Relaxed surfaces of InRbW2O8 (P2/c)

Miller indices refer to the conventional cell with roughly a = 11.7 Å, b = 5.8 Å, c = 5.1 Å, beta = 91.0°. A slab's termination, or an adsorbate's site, needn't be the most stable one. Unless it was free, the lattice is the bulk crystal's, which may come from another functional.

A (100) slab (4 In, 32 O, 4 Rb and 8 W atoms), relaxed in r2SCAN+rVV10 with the first 26 atoms held:
48
Lattice="5.0555 0 0 0 5.8519 0 0 0 38.2753" pbc="T T F"
In 3.792 1.853 13.544
In 1.264 3.999 13.544
O 0.505 2.199 14.721
O 3.033 3.653 14.721
O 2.77 0.629 14.887
O 0.242 5.223 14.887
W 1.219 1.05 16.003
W 3.747 4.802 16.003
O 4.747 0.499 16.92
O 2.22 5.353 16.92
O 1.793 2.176 17.179
O 4.321 3.676 17.179
Rb 3.692 1.627 19.138
Rb 1.164 4.225 19.138
O 0.535 2.176 21.097
O 3.063 3.676 21.097
O 2.636 0.499 21.355
O 0.108 5.353 21.355
W 1.109 1.05 22.272
W 3.636 4.802 22.272
O 4.613 0.629 23.388
O 2.086 5.223 23.388
O 1.823 2.199 23.554
O 4.351 3.653 23.554
In 3.592 1.853 24.731
In 1.064 3.999 24.731
Rb 3.807 1.844 8.241
O 0.767 2.127 9.89
O 3.197 3.72 9.91
O 2.886 0.53 10.213
O 0.328 5.325 10.162
W 1.32 1.023 11.105
W 3.855 4.802 11.077
O 4.827 0.616 12.215
O 2.292 5.229 12.207
O 2.017 2.198 12.371
O 4.551 3.637 12.359
O 0.305 2.215 25.916
O 2.839 3.654 25.904
O 2.564 0.623 26.068
O 0.029 5.236 26.06
W 1 1.05 27.198
W 3.536 4.829 27.17
O 4.528 0.527 28.113
O 1.969 5.322 28.062
O 1.659 2.132 28.365
O 4.089 3.725 28.385
Rb 1.049 4.008 30.034
